Relaxed structures: I-42m Zr3GeO8(101) on P-4m2 Ga2AsP(100) [zincblende (110)]

3 cells of Zr3GeO8(101) on 4 of Ga2AsP(100), with [13-1] along [021]; the film is strained by +4.1% and −4.0% in the plane and +0.4% along its normal. The learned potential PET-MAD placed the film on the substrate, for up to three pairs of terminations. DFT then relaxed up to 6 Å on each side of the interface, with the rest of the substrate held and the rest of the film rigid, and the same atoms of each slab alone.

The interface (24 As, 48 Ga, 12 Ge, 96 O, 24 P and 36 Zr atoms), relaxed in r2SCAN+rVV10:
240
Lattice="7.8245 5.5611 0 -7.8245 5.5611 0 0 0 56" pbc="T T F"
As 0 0.17 7.471
As -3.912 5.731 7.471
As 0 5.731 7.471
As 3.912 5.731 7.471
Ga -5.869 4.547 8.207
Ga -1.956 4.547 8.207
Ga 1.956 4.547 8.207
Ga 5.868 4.547 8.207
Ga 0.007 1.435 9.593
Ga -3.906 6.996 9.593
Ga 0.007 6.996 9.593
Ga 3.919 6.996 9.593
P -1.951 2.784 9.74
P 1.961 2.784 9.74
P -1.951 8.345 9.74
P 1.962 8.345 9.74
As 0.004 0.038 11.633
As -3.908 5.599 11.633
As 0.004 5.599 11.633
As 3.916 5.599 11.633
Ga -1.952 4.15 11.691
Ga 1.96 4.15 11.691
Ga -1.952 9.711 11.691
Ga 1.96 9.711 11.691
Ga 0 1.439 13.618
P -1.956 2.781 13.618
P 1.956 2.781 13.618
Ga -3.912 7 13.618
Ga 0 7 13.618
Ga 3.912 7 13.618
P -1.956 8.342 13.618
P 1.956 8.342 13.618
As 0 0 15.574
Ga -1.956 4.122 15.574
Ga 1.956 4.122 15.574
As -3.912 5.561 15.574
As 0 5.561 15.574
As 3.912 5.561 15.574
Ga -1.956 9.683 15.574
Ga 1.956 9.683 15.574
Ga 0 1.439 17.53
P -1.956 2.781 17.53
P 1.956 2.781 17.53
Ga -3.912 7 17.53
Ga 0 7 17.53
Ga 3.912 7 17.53
P -1.956 8.342 17.53
P 1.956 8.342 17.53
As 0 0 19.486
Ga -1.956 4.122 19.486
Ga 1.956 4.122 19.486
As -3.912 5.561 19.486
As 0 5.561 19.486
As 3.912 5.561 19.486
Ga -1.956 9.683 19.486
Ga 1.956 9.683 19.486
Ga 0 1.439 21.443
P -1.956 2.781 21.443
P 1.956 2.781 21.443
Ga -3.912 7 21.443
Ga 0 7 21.443
Ga 3.912 7 21.443
P -1.956 8.342 21.443
P 1.956 8.342 21.443
As 0 0 23.399
Ga -1.956 4.122 23.399
Ga 1.956 4.122 23.399
As -3.912 5.561 23.399
As 0 5.561 23.399
As 3.912 5.561 23.399
Ga -1.956 9.683 23.399
Ga 1.956 9.683 23.399
P 1.973 2.727 25.279
P -1.948 2.774 25.323
Ga 0.004 7.013 25.346
P 1.955 8.338 25.333
Ga -0.018 1.411 25.413
Ga -3.886 6.987 25.368
Ga 3.935 6.992 25.386
P -1.947 8.36 25.362
Ga 2.045 4.15 27.114
Ga -1.966 4.143 27.231
As 0.056 5.487 27.231
As -3.953 5.514 27.299
Ga 1.878 9.676 27.274
As 3.991 5.554 27.389
Ga -1.894 9.579 27.41
As -0.034 0.052 27.482
P 2.098 2.872 29.03
Ga 3.799 7.255 29.131
Ga 0.213 6.78 29.246
P -1.865 8.036 29.223
Ga 0.026 1.742 29.34
P -1.997 3.01 29.259
Ga -3.971 6.83 29.348
P 1.83 8.531 29.283
O 0.303 5.46 30.757
O -4.476 5.59 30.793
O 5.666 5.32 30.935
O 3.545 7.236 31.113
O 0.653 1.696 31.23
Zr -3.617 3.681 31.351
Zr 1.496 3.711 31.431
Zr -1.2 9.236 31.507
O -2.199 7.463 31.965
O 2.943 2.356 32.249
O 0.399 7.807 32.202
O -2.202 2.341 32.277
Zr -5.922 6.001 32.293
Zr -0.788 6.01 32.418
Zr 4.517 6.015 32.386
O 2.633 4.911 32.644
O -5.192 3.902 32.706
O 0.117 10.42 32.725
O -2.574 4.872 32.77
O 0.012 3.92 32.854
O 5.297 4.056 33.112
Ge -3.472 8.112 33.379
Ge 1.624 8.189 33.42
Ge -0.983 2.596 33.528
O 2.858 7.05 34.024
O 0.3 1.499 34.084
O -4.991 6.149 34.14
O 0.205 6.158 34.2
O 5.553 6.344 34.212
O -2.446 7.04 34.399
Zr 1.97 5.056 34.645
Zr -3.257 5.092 34.73
Zr -0.646 10.638 34.657
O 3.285 3.152 34.781
O 0.7 8.713 34.839
O -1.878 3.228 34.923
O -4.402 3.587 35.537
O 0.847 3.609 35.552
O -1.721 9.193 35.626
Zr 1.887 1.775 35.747
Zr -0.757 7.318 35.819
Zr 4.492 7.342 35.806
O 3.498 5.474 35.945
O -6.942 5.463 35.977
O -1.739 5.461 36.08
O -4.408 5.912 36.677
O 0.809 5.912 36.677
O 6.025 5.912 36.677
Zr -0.656 3.995 36.912
Zr 4.561 3.995 36.912
Zr 1.953 9.556 36.912
O -2.33 2.812 37.387
O 2.887 2.812 37.387
O 0.278 8.373 37.387
O 0.336 2.018 37.451
O -2.272 7.579 37.451
O 2.945 7.579 37.451
Ge -0.741 0.742 38.055
Ge -3.349 6.303 38.055
Ge 1.867 6.303 38.055
O -4.937 4.23 38.725
O 0.28 4.23 38.725
O 5.496 4.23 38.725
O -2.266 5.028 38.653
O 2.95 5.028 38.653
O 0.342 10.589 38.653
Zr -3.264 3.05 39.199
Zr 1.952 3.05 39.199
Zr -0.656 8.611 39.199
O -4.407 6.692 39.435
O 0.81 6.692 39.435
O 6.026 6.692 39.435
O 0.888 1.552 40.114
O -1.72 7.113 40.114
O 3.496 7.113 40.114
Zr -5.925 5.265 40.324
Zr -0.709 5.265 40.324
Zr 4.507 5.265 40.324
O -1.719 3.416 40.53
O 3.497 3.416 40.53
O 0.889 8.977 40.53
O -4.408 3.835 41.214
O 0.809 3.835 41.214
O -1.8 9.396 41.214
Zr -0.656 1.919 41.449
Zr -3.264 7.48 41.449
Zr 1.953 7.48 41.449
O -4.938 6.297 41.924
O 0.278 6.297 41.924
O 5.495 6.297 41.924
O -7.488 5.503 41.988
O -2.272 5.503 41.988
O 2.945 5.503 41.988
Ge -3.349 4.226 42.593
Ge 1.867 4.226 42.593
Ge -0.741 9.787 42.593
O -2.266 2.952 43.191
O 2.95 2.952 43.191
O 0.342 8.513 43.191
O 0.28 2.153 43.262
O -2.328 7.715 43.262
O 2.888 7.715 43.262
Zr -5.837 6.53 43.731
Zr -0.621 6.53 43.731
Zr 4.596 6.53 43.731
O -4.489 4.646 43.882
O 0.728 4.646 43.882
O 5.944 4.646 43.882
O -6.993 5.087 44.684
O -1.777 5.087 44.684
O 3.44 5.087 44.684
Zr -0.723 3.224 44.822
Zr 4.493 3.224 44.822
Zr 1.885 8.785 44.822
O -1.762 1.414 45.106
O -4.37 6.975 45.106
O 0.847 6.975 45.106
O 0.712 1.916 45.905
O -1.896 7.477 45.905
O 3.32 7.477 45.905
Zr -3.207 5.567 46.076
Zr 2.01 5.567 46.076
Zr 7.226 5.567 46.076
O -4.98 4.478 46.294
O 0.237 4.478 46.294
O 5.453 4.478 46.294
O -2.215 3.455 46.75
O 3.002 3.455 46.75
O 0.394 9.016 46.75
Ge 1.673 2.357 47.375
Ge -0.935 7.918 47.375
Ge 4.281 7.918 47.375
O 0.13 0.116 47.887
O -2.479 5.677 47.887
O 2.738 5.677 47.887
Zr -5.938 4.655 47.981
Zr -0.722 4.655 47.981
Zr 4.494 4.655 47.981
O -5.225 6.552 48.006
O -0.009 6.552 48.006
O 5.207 6.552 48.006
O 0.641 3.178 48.545
O -1.968 8.739 48.545
O 3.249 8.739 48.545

The strained slab of I-42m Zr3GeO8(101) alone (12 Ge, 96 O and 36 Zr atoms), relaxed in r2SCAN+rVV10:
144
Lattice="7.8245 5.5611 0 -7.8245 5.5611 0 0 0 32" pbc="T T F"
O -4.744 5.137 7.134
O 0.472 5.137 7.135
O 5.689 5.137 7.135
O 1.001 1.862 7.558
O -1.607 7.423 7.558
O 3.609 7.423 7.558
Zr -3.58 3.687 7.844
Zr 1.636 3.687 7.844
Zr -0.972 9.248 7.844
O -1.893 2.312 8.494
O -4.501 7.872 8.494
O 0.715 7.873 8.494
Zr -5.771 6.048 8.573
Zr -0.554 6.048 8.574
Zr 4.662 6.048 8.574
O -2.328 4.893 9.034
O 2.889 4.893 9.034
O 0.281 10.454 9.034
O -4.856 3.918 9.399
O 0.36 3.918 9.399
O -2.248 9.479 9.399
Ge -0.822 2.643 9.848
Ge -3.43 8.204 9.848
Ge 1.787 8.204 9.848
O 0.342 1.479 10.481
O -4.875 6.25 10.484
O 5.558 6.25 10.484
O 0.342 6.25 10.484
O -2.266 7.04 10.481
O 2.95 7.04 10.481
Zr -3.198 5.085 10.977
Zr 2.018 5.085 10.977
Zr -0.59 10.646 10.977
O -1.829 3.196 11.193
O 3.388 3.196 11.193
O 0.779 8.757 11.192
O -4.279 3.614 11.942
O 0.938 3.614 11.942
O -1.67 9.175 11.942
Zr 1.935 1.758 12.117
Zr -0.674 7.319 12.117
Zr 4.543 7.319 12.117
O -6.89 5.468 12.323
O -1.674 5.468 12.323
O 3.542 5.468 12.322
O -4.351 5.913 13.005
O 0.865 5.913 13.005
O 6.082 5.913 13.005
Zr -0.599 3.996 13.239
Zr 4.617 3.996 13.239
Zr 2.009 9.557 13.239
O -2.273 2.813 13.715
O 2.943 2.813 13.715
O 0.335 8.374 13.715
O 0.393 2.019 13.779
O -2.215 7.58 13.779
O 3.001 7.58 13.779
Ge -0.684 0.743 14.383
Ge -3.292 6.304 14.383
Ge 1.924 6.304 14.383
O -2.21 5.029 14.981
O 3.007 5.029 14.981
O 0.399 10.59 14.981
O -4.88 4.231 15.053
O 0.336 4.231 15.053
O 5.553 4.231 15.053
Zr -3.207 3.051 15.526
Zr 2.009 3.051 15.526
Zr -0.599 8.612 15.526
O -4.35 6.693 15.763
O 0.866 6.693 15.763
O 6.083 6.693 15.763
O 0.945 1.553 16.442
O -1.663 7.114 16.442
O 3.553 7.114 16.442
Zr -5.869 5.266 16.652
Zr -0.652 5.266 16.652
Zr 4.564 5.266 16.652
O -1.662 3.417 16.858
O 3.554 3.417 16.858
O 0.946 8.978 16.858
O -4.351 3.836 17.542
O 0.865 3.836 17.542
O -1.743 9.398 17.542
Zr -0.599 1.92 17.777
Zr -3.207 7.481 17.777
Zr 2.009 7.481 17.777
O -7.431 5.504 18.316
O -2.215 5.504 18.316
O 3.001 5.504 18.316
O -4.881 6.298 18.252
O 0.335 6.298 18.252
O 5.551 6.298 18.252
Ge -3.292 4.227 18.92
Ge 1.924 4.227 18.92
Ge -0.684 9.789 18.92
O -2.21 2.953 19.518
O 3.007 2.953 19.518
O 0.399 8.514 19.518
O 0.336 2.155 19.59
O -2.272 7.716 19.59
O 2.945 7.716 19.59
Zr -5.78 6.532 20.059
Zr -0.564 6.532 20.059
Zr 4.652 6.532 20.059
O -4.432 4.647 20.21
O 0.784 4.647 20.21
O 6 4.647 20.21
O -6.936 5.088 21.011
O -1.72 5.088 21.011
O 3.496 5.088 21.011
Zr -0.666 3.225 21.149
Zr -3.274 8.786 21.149
Zr 1.942 8.786 21.149
O -1.705 1.415 21.433
O -4.313 6.976 21.433
O 0.903 6.976 21.433
O 0.769 1.917 22.233
O -1.839 7.479 22.233
O 3.377 7.479 22.233
Zr -3.15 5.568 22.403
Zr 2.066 5.568 22.403
Zr 7.283 5.568 22.403
O -4.923 4.479 22.622
O 0.293 4.479 22.622
O 5.51 4.479 22.622
O -2.158 3.456 23.078
O 3.058 3.456 23.078
O 0.45 9.017 23.078
Ge 1.73 2.358 23.703
Ge -0.878 7.919 23.703
Ge 4.338 7.919 23.703
O -7.638 5.678 24.215
O -2.422 5.678 24.215
O 2.795 5.678 24.215
Zr -5.881 4.656 24.309
Zr -0.665 4.656 24.309
Zr 4.551 4.656 24.309
O -5.169 6.553 24.334
O 0.048 6.553 24.334
O 5.264 6.553 24.334
O 0.697 3.179 24.873
O -1.911 8.74 24.873
O 3.306 8.74 24.873

The interface (24 As, 48 Ga, 12 Ge, 96 O, 24 P and 36 Zr atoms), relaxed in r2SCAN+rVV10:
240
Lattice="7.8245 5.5611 0 -7.8245 5.5611 0 0 0 56" pbc="T T F"
As 0 0.17 7.249
As -3.912 5.731 7.249
As 0 5.731 7.249
As 3.912 5.731 7.249
Ga -5.869 4.547 7.984
Ga -1.956 4.547 7.984
Ga 1.956 4.547 7.984
Ga 5.868 4.547 7.984
Ga 0.007 1.435 9.371
Ga -3.906 6.996 9.371
Ga 0.007 6.996 9.371
Ga 3.919 6.996 9.371
P -1.951 2.784 9.518
P 1.961 2.784 9.518
P -1.951 8.345 9.518
P 1.962 8.345 9.518
As 0.004 0.038 11.41
As -3.908 5.599 11.41
As 0.004 5.599 11.41
As 3.916 5.599 11.41
Ga -1.952 4.15 11.468
Ga 1.96 4.15 11.468
Ga -1.952 9.711 11.468
Ga 1.96 9.711 11.468
Ga 0 1.439 13.395
P -1.956 2.781 13.395
P 1.956 2.781 13.395
Ga -3.912 7 13.395
Ga 0 7 13.395
Ga 3.912 7 13.395
P -1.956 8.342 13.395
P 1.956 8.342 13.395
As 0 0 15.352
Ga -1.956 4.122 15.352
Ga 1.956 4.122 15.352
As -3.912 5.561 15.352
As 0 5.561 15.352
As 3.912 5.561 15.352
Ga -1.956 9.683 15.352
Ga 1.956 9.683 15.352
Ga 0 1.439 17.308
P -1.956 2.781 17.308
P 1.956 2.781 17.308
Ga -3.912 7 17.308
Ga 0 7 17.308
Ga 3.912 7 17.308
P -1.956 8.342 17.308
P 1.956 8.342 17.308
As 0 0 19.264
Ga -1.956 4.122 19.264
Ga 1.956 4.122 19.264
As -3.912 5.561 19.264
As 0 5.561 19.264
As 3.912 5.561 19.264
Ga -1.956 9.683 19.264
Ga 1.956 9.683 19.264
Ga 0 1.439 21.22
P -1.956 2.781 21.22
P 1.956 2.781 21.22
Ga -3.912 7 21.22
Ga 0 7 21.22
Ga 3.912 7 21.22
P -1.956 8.342 21.22
P 1.956 8.342 21.22
As 0 0 23.176
Ga -1.956 4.122 23.176
Ga 1.956 4.122 23.176
As -3.912 5.561 23.176
As 0 5.561 23.176
As 3.912 5.561 23.176
Ga -1.956 9.683 23.176
Ga 1.956 9.683 23.176
Ga -0.018 1.432 25.129
P -1.968 2.786 25.118
P 1.953 2.758 25.093
Ga -3.909 7 25.145
Ga 0.019 7.011 25.14
P -1.949 8.337 25.134
P 1.971 8.358 25.136
Ga 3.916 6.976 25.151
Ga 1.925 4.062 27.042
Ga -2.003 4.223 26.994
As -0.028 0.025 27.096
As 3.951 5.44 27.133
As 0.028 5.543 27.085
Ga 1.959 9.726 27.087
As -3.935 5.659 27.161
Ga -1.857 9.548 27.176
Ga 3.846 7.37 28.544
Ga -0.184 1.533 29.018
P 1.881 2.809 29.029
P -2.057 3.024 29.004
Ga 0.211 6.896 29.09
P 1.951 8.506 29.107
Ga -3.932 7.064 29.231
P -1.804 8.279 29.198
O 7.297 5.85 30.337
O 0.529 5.731 30.654
O -4.231 5.821 30.689
Zr -3.211 4.161 31.265
Zr 1.873 4.271 31.299
Zr -0.54 9.761 31.308
O 3.288 2.664 31.714
O -1.94 2.412 31.811
O 0.681 8.119 31.774
O 0.781 2.742 32.032
O 3.641 5.033 32.087
O -1.827 8.277 32.106
O 3.375 8.331 32.053
O -6.703 4.891 32.344
O -1.623 4.85 32.297
Zr -5.65 6.666 32.391
Zr -0.521 6.648 32.45
Zr 4.588 6.735 32.64
O 6.12 5.113 33.137
O -4.312 5.073 33.249
O 0.89 5.066 33.221
Zr 4.513 3.276 33.319
Zr -0.704 3.205 33.382
Zr 1.876 8.855 33.412
O 0.425 1.275 34.029
O -2.173 6.827 34.068
O 3.01 6.842 34.089
O 0.432 7.43 34.145
O -4.797 7.491 34.074
O -2.177 1.905 34.235
Ge -3.326 5.606 34.642
Ge 7.097 5.611 34.608
Ge 1.844 5.607 34.653
O 0.355 9.822 35.041
O -2.254 4.275 35.118
O 2.965 4.287 35.052
O -2.385 9.052 35.24
O 0.241 3.47 35.264
O 2.837 9.052 35.289
Zr 1.874 2.323 35.752
Zr -0.772 7.905 35.757
Zr 4.453 7.931 35.834
O 0.861 5.836 36.096
O 6.109 5.811 36.078
O -4.372 5.88 36.055
O 0.849 0.81 36.659
O -1.76 6.371 36.659
O 3.457 6.371 36.659
Zr -5.965 4.523 36.869
Zr -0.749 4.523 36.869
Zr 4.468 4.523 36.869
O -1.759 2.675 37.075
O 3.458 2.675 37.075
O 0.849 8.236 37.075
O 0.769 3.094 37.759
O -1.839 8.655 37.759
O 3.377 8.655 37.759
Zr -0.695 1.177 37.994
Zr -3.303 6.738 37.994
Zr 1.913 6.738 37.994
O -2.311 4.761 38.533
O 2.905 4.761 38.533
O -4.977 5.555 38.469
O 0.239 5.555 38.469
O 5.455 5.555 38.469
O 0.297 10.322 38.533
Ge -3.389 3.485 39.138
Ge 1.828 3.485 39.138
Ge -0.78 9.046 39.138
O -2.306 2.21 39.736
O 2.91 2.21 39.736
O 0.302 7.771 39.736
O 0.24 1.412 39.807
O -2.368 6.973 39.807
O 2.848 6.973 39.807
Zr -5.912 5.793 40.281
Zr -0.696 5.793 40.281
Zr 4.521 5.793 40.281
O -4.446 3.874 40.518
O 0.77 3.874 40.518
O -1.838 9.435 40.518
O -1.76 4.295 41.196
O 3.457 4.295 41.196
O 0.849 9.856 41.196
Zr -0.749 2.446 41.407
Zr -3.357 8.008 41.407
Zr 1.86 8.008 41.407
O -4.367 6.159 41.613
O 0.849 6.159 41.613
O 6.066 6.159 41.613
O 0.769 1.017 42.297
O -1.839 6.578 42.297
O 3.377 6.578 42.297
Zr -3.303 4.662 42.531
Zr 1.913 4.662 42.531
Zr -0.695 10.223 42.531
O 0.239 3.479 43.007
O -2.369 9.04 43.007
O 2.847 9.04 43.007
O -2.311 2.685 43.071
O 2.905 2.685 43.071
O 0.297 8.246 43.071
Ge 1.805 1.429 43.697
Ge -0.803 6.99 43.697
Ge 4.414 6.99 43.697
O -4.985 5.688 44.245
O 0.231 5.688 44.245
O 5.447 5.688 44.245
O -2.445 4.899 44.438
O 2.771 4.899 44.438
O 0.163 10.46 44.438
Zr -0.776 3.709 44.728
Zr 4.441 3.709 44.728
Zr 1.832 9.27 44.728
O 0.743 1.883 45.045
O -1.865 7.445 45.045
O 3.351 7.444 45.045
O -1.837 2.265 45.692
O -4.445 7.826 45.692
O 0.771 7.826 45.692
Zr -3.403 6.077 46.05
Zr 1.813 6.077 46.05
Zr 7.03 6.077 46.05
O -4.586 4.172 46.236
O 0.631 4.172 46.236
O 5.847 4.172 46.236
Zr -3.462 2.513 47.183
Zr 1.755 2.513 47.183
Zr -0.854 8.075 47.183
O -1.957 4.294 47.308
O 3.259 4.294 47.308
O 0.651 9.855 47.308
O 0.177 1.404 47.463
O -2.431 6.965 47.463
O 2.785 6.965 47.463
O -5.058 6.285 47.648
O 0.159 6.285 47.648
O 5.375 6.285 47.648
Ge -5.542 4.595 47.826
Ge -0.325 4.595 47.826
Ge 4.891 4.595 47.826
O -4.438 3.644 48.734
O 0.778 3.644 48.734
O -1.83 9.205 48.734

The strained slab of I-42m Zr3GeO8(101) alone (12 Ge, 96 O and 36 Zr atoms), relaxed in r2SCAN+rVV10:
144
Lattice="7.8245 5.5611 0 -7.8245 5.5611 0 0 0 32" pbc="T T F"
O -4.61 5.423 6.984
O 0.606 5.422 6.984
O 5.823 5.423 6.984
O -2.385 2.492 7.212
O 2.831 2.493 7.211
O 0.224 8.054 7.213
Zr -3.368 4.135 7.752
Zr 1.848 4.135 7.752
Zr -0.76 9.696 7.752
O 0.573 2.635 8.323
Zr -5.614 6.555 8.332
Zr -0.398 6.555 8.333
Zr 4.819 6.554 8.332
O -2.035 8.196 8.323
O 3.181 8.196 8.323
O -1.634 4.794 8.652
O 3.583 4.794 8.652
O 0.975 10.356 8.652
O -4.302 5.059 9.544
O 0.914 5.059 9.544
O 6.131 5.059 9.544
Zr -0.619 3.271 9.787
Zr 4.597 3.271 9.787
Zr 1.989 8.832 9.787
O -2.289 2.092 10.04
O 2.928 2.092 10.04
O 0.319 7.653 10.04
O 0.393 1.298 10.424
O -2.215 6.859 10.424
O 3.001 6.859 10.424
Ge -3.282 5.581 10.929
Ge 1.935 5.581 10.929
Ge 7.151 5.581 10.929
O -2.237 4.253 11.464
O 2.979 4.253 11.464
O 0.371 9.815 11.464
O -4.899 3.512 11.58
O 0.318 3.512 11.58
O -2.29 9.073 11.58
Zr 1.948 2.271 11.959
Zr -0.66 7.832 11.959
Zr 4.556 7.832 11.959
O -4.44 5.974 12.22
O 0.777 5.974 12.22
O 5.993 5.974 12.22
O 0.881 0.816 12.945
O -1.727 6.377 12.945
O 3.489 6.377 12.945
Zr -5.933 4.529 13.156
Zr -0.716 4.529 13.156
Zr 4.5 4.529 13.156
O -1.726 2.68 13.362
O 3.49 2.68 13.362
O 0.882 8.241 13.362
O 0.801 3.099 14.046
O -1.807 8.661 14.046
O 3.409 8.661 14.046
Zr -0.663 1.183 14.28
Zr -3.271 6.744 14.28
Zr 1.945 6.744 14.28
O -2.279 4.767 14.82
O 2.937 4.767 14.82
O -4.945 5.561 14.756
O 0.271 5.561 14.756
O 5.487 5.561 14.756
O 0.329 10.328 14.82
Ge -3.356 3.49 15.424
Ge 1.86 3.49 15.424
Ge -0.748 9.052 15.424
O -2.273 2.216 16.022
O 2.943 2.216 16.022
O 0.335 7.777 16.022
O 0.272 1.418 16.094
O -2.336 6.979 16.094
O 2.881 6.979 16.094
Zr -5.88 5.798 16.567
Zr -0.663 5.798 16.567
Zr 4.553 5.798 16.567
O -4.414 3.879 16.804
O 0.802 3.879 16.804
O -1.806 9.441 16.804
O -1.727 4.3 17.483
O 3.489 4.3 17.483
O 0.881 9.861 17.483
Zr -0.716 2.452 17.693
Zr -3.324 8.013 17.693
Zr 1.892 8.013 17.693
O -4.335 6.165 17.899
O 0.882 6.165 17.899
O 6.098 6.165 17.899
O 0.801 1.023 18.583
O -1.807 6.584 18.583
O 3.409 6.584 18.583
Zr -3.271 4.668 18.818
Zr 1.945 4.668 18.818
Zr -0.663 10.229 18.818
O 0.271 3.485 19.293
O -2.337 9.046 19.293
O 2.879 9.046 19.293
O -2.279 2.69 19.357
O 2.937 2.69 19.357
O 0.329 8.252 19.357
Ge 1.838 1.435 19.983
Ge -0.77 6.996 19.983
Ge 4.446 6.996 19.983
O -4.953 5.694 20.531
O 0.263 5.694 20.531
O 5.48 5.693 20.531
O -2.413 4.905 20.724
O 2.804 4.905 20.724
O 0.196 10.466 20.724
Zr -0.743 3.715 21.014
Zr 4.473 3.715 21.014
Zr 1.865 9.276 21.014
O 0.775 1.889 21.332
O -1.833 7.45 21.332
O 3.383 7.45 21.332
O -1.805 2.271 21.978
O -4.413 7.832 21.978
O 0.803 7.832 21.978
Zr -3.371 6.083 22.337
Zr 1.846 6.083 22.337
Zr 7.062 6.083 22.337
O -4.553 4.178 22.523
O 0.663 4.178 22.523
O 5.879 4.178 22.523
Zr -3.429 2.519 23.469
Zr 1.787 2.519 23.469
Zr -0.821 8.08 23.469
O -1.925 4.299 23.594
O 3.291 4.299 23.594
O 0.683 9.861 23.594
O 0.209 1.41 23.75
O -2.399 6.971 23.75
O 2.817 6.971 23.75
O -5.025 6.29 23.934
O 0.191 6.29 23.934
O 5.407 6.29 23.934
Ge -5.509 4.601 24.113
Ge -0.293 4.601 24.113
Ge 4.923 4.601 24.113
O -4.406 3.649 25.02
O 0.81 3.649 25.02
O -1.798 9.21 25.02
